Relaxed surfaces of CaHfO3 (R-3)

Miller indices refer to the conventional cell with roughly a = 5.5 Å, c = 15.2 Å. A slab's termination, or an adsorbate's site, needn't be the most stable one. Unless it was free, the lattice is the bulk crystal's, which may come from another functional.

A (0001) slab (6 Ca, 6 Hf and 18 O atoms), relaxed in r2SCAN:
30
Lattice="5.5408 0 0 -2.7704 4.7985 0 0 0 29.3752" pbc="T T F"
Ca 0 0 7.835
O 2.084 0.046 8.44
O 4.459 1.782 8.44
O 1.768 2.971 8.44
Hf 0 3.199 9.416
Hf 2.77 1.6 9.717
O 0.986 1.85 10.749
O -1.662 3.02 10.749
O 0.675 4.728 10.749
Ca 0 0 11.727
Ca 0 3.199 12.581
O 1.632 0.172 13.527
O 4.576 1.327 13.527
O 2.103 3.3 13.527
Hf 2.77 1.6 14.434
Hf 0 0 14.941
O 3.735 0.272 15.849
O 1.139 1.428 15.849
O 3.438 3.098 15.849
Ca 0 3.199 16.794
Ca 2.77 1.6 17.648
O -0.675 1.67 18.626
O 1.662 3.378 18.626
O -0.986 4.548 18.626
Hf 0 0 19.658
Hf 0 3.199 19.959
O 0.686 1.553 20.935
O -1.768 3.427 20.935
O 1.082 4.616 20.935
Ca 2.77 1.6 21.541

A (10-17) slab (12 Ca, 12 Hf and 36 O atoms), relaxed in r2SCAN:
60
Lattice="5.5408 0 0 -2.7704 12.2925 0 0 0 27.5574" pbc="T T F"
O -1.605 9.447 7.7
O 0.963 10.516 8.04
Ca 2.75 0.175 8.104
O 0.678 0.031 8.767
Hf -0.092 8.828 8.861
Hf 2.745 10.4 8.946
O -0.507 6.867 8.957
O 3.757 1.602 9.457
Ca 2.9 6.762 9.816
O 1.805 8.687 9.766
O 0.925 2.803 9.975
Ca -0.045 4.841 9.978
O -1.115 9.716 10.293
Hf -0.045 0.982 10.523
O 3.367 4.549 10.673
O 2.087 11.324 10.834
Hf 2.712 2.571 10.898
O 1.156 6.063 11.452
O 1.725 0.84 11.616
Ca 0 11.086 11.782
O 3.742 7.11 11.937
Ca 2.752 9.249 11.914
O 4.377 1.862 12.063
Hf 2.766 5.302 12.658
O 2.113 3.395 12.815
O 0.66 8.919 12.789
Hf 0.01 6.988 12.879
O -1.635 10.445 13.492
O -0.949 5.164 13.564
Ca -0.007 3.037 13.682
Ca 2.777 1.333 13.876
O 0.949 11.499 13.993
O 1.635 6.218 14.065
O 0.658 0.976 14.742
Hf -0.01 9.675 14.679
O -0.66 7.744 14.768
Hf 2.775 11.361 14.9
O 3.934 2.509 15.495
Ca 2.789 7.414 15.643
O 1.799 9.554 15.621
Ca 0 5.577 15.776
O 1.045 3.531 15.941
O -1.156 10.6 16.106
Hf 0.058 1.799 16.659
O 3.454 5.339 16.723
O 2.174 12.114 16.885
Hf 2.816 3.389 17.034
O 1.115 6.947 17.265
O 1.845 1.568 17.582
Ca 0.045 11.822 17.58
Ca 2.641 9.901 17.742
O 3.736 7.976 17.792
O 4.554 2.769 18.101
Hf 2.796 6.263 18.611
O 0.507 9.796 18.6
Hf 0.092 7.835 18.696
O 2.092 4.34 18.79
Ca 0.02 4.195 19.454
O -0.963 6.148 19.517
O 1.605 7.217 19.858

A (10-14) slab (8 Ca, 8 Hf and 24 O atoms), relaxed in r2SCAN:
40
Lattice="5.5408 0 0 0 8.1657 0 0 0 26.561" pbc="T T F"
O 1.119 6.718 7.634
O 2.236 3.892 8.258
O 3.679 7.724 8.291
Hf 2.643 5.834 8.597
Ca 2.708 1.598 8.676
Ca 0.112 3.561 9.05
Hf 5.47 7.341 9.063
O 0.598 1.165 9.351
O 4.555 5.475 9.428
O 1.628 6.316 10.21
O 3.895 2.432 10.45
O 0.953 3.36 11.195
O 4.899 7.688 11.166
Hf 5.525 1.418 11.435
Ca 5.536 5.432 11.688
Ca 2.789 7.187 11.976
Hf 2.769 2.996 12.069
O 1.793 1.082 12.33
O 3.433 4.886 12.452
O 4.387 1.955 13.038
O 1.154 6.21 13.523
O 2.108 3.279 14.109
O 3.747 7.084 14.231
Hf 2.772 5.17 14.492
Ca 2.752 0.978 14.585
Ca 0.005 2.734 14.873
Hf 0.016 6.748 15.126
O 0.642 0.478 15.395
O 4.587 4.806 15.366
O 1.646 5.734 16.111
O 3.913 1.85 16.351
O 0.986 2.691 17.133
O 4.943 7.001 17.21
Hf 0.071 0.825 17.498
Ca 5.429 4.605 17.511
Ca 2.833 6.567 17.885
Hf 2.897 2.332 17.964
O 1.862 0.442 18.27
O 3.305 4.274 18.303
O 4.421 1.448 18.927
